Relaxed crystal structures

Ba2NF (R-3m), relaxed in HSE06:
{"group": "R-3m", "cell": {"a": 3.982, "c": 20.093}, "sites": [["Ba", "6c", 0, 0, 0.259], ["N", "3a", 0, 0, 0], ["F", "3b", 0, 0, 0.5]]}

Ba2NCl (R-3m), relaxed in HSE06:
{"group": "R-3m", "cell": {"a": 4.101, "c": 22.836}, "sites": [["Ba", "6c", 0, 0, 0.2694], ["N", "3a", 0, 0, 0], ["Cl", "3b", 0, 0, 0.5]]}

Ba3Pt (R-3), relaxed in HSE06:
{"group": "R-3", "cell": {"a": 8, "c": 22.847}, "sites": [["Ba", "18f", 0.3509, 0.0008, 0.076], ["Pt", "6c", 0, 0, 0.3338]]}

Ba2Pt (R-3m), no spin, relaxed in HSE06:
{"group": "R-3m", "cell": {"a": 4.599, "c": 22.711}, "sites": [["Ba", "6c", 0, 0, 0.2594], ["Pt", "3a", 0, 0, 0]]}

Ba2AuAsF2 (P63/mmc), relaxed in HSE06:
{"group": "P6_3/mmc", "cell": {"a": 4.487, "c": 16.476}, "sites": [["Ba", "4f", "1/3", "2/3", 0.6094], ["Au", "2c", "1/3", "2/3", 0.25], ["As", "2b", 0, 0, 0.25], ["F", "4f", "1/3", "2/3", 0.4488]]}

AgBaSF (P4/nmm), relaxed in HSE06:
{"group": "P4/nmm", "origin": 2, "cell": {"a": 4.255, "c": 9.381}, "sites": [["Ba", "2c", 0.25, 0.25, 0.1657], ["Ag", "2b", 0.75, 0.25, 0.5], ["S", "2c", 0.25, 0.25, 0.6751], ["F", "2a", 0.75, 0.25, 0]]}

Ba3PtC2 (R-3), relaxed in HSE06:
{"group": "R-3", "cell": {"a": 7.794, "c": 24.413}, "sites": [["Ba", "18f", 0.3217, -0.0301, 0.0743], ["Pt", "6c", 0, 0, 0.3198], ["C", "6c", 0, 0, 0.0256], ["C", "6c", 0, 0, 0.4744]]}

BaC2 (R-3m), no spin, relaxed in HSE06:
{"group": "R-3m", "cell": {"a": 4.431, "c": 12.565}, "sites": [["Ba", "3a", 0, 0, 0], ["C", "6c", 0, 0, 0.4502]]}

BaTaCN (P4/nmm), relaxed in HSE06:
{"group": "P4/nmm", "origin": 2, "cell": {"a": 4.133, "c": 8.122}, "sites": [["Ba", "2c", 0.25, 0.25, 0.8367], ["Ta", "2c", 0.25, 0.25, 0.4199], ["C", "2b", 0.75, 0.25, 0.5], ["N", "2c", 0.25, 0.25, 0.1876]]}
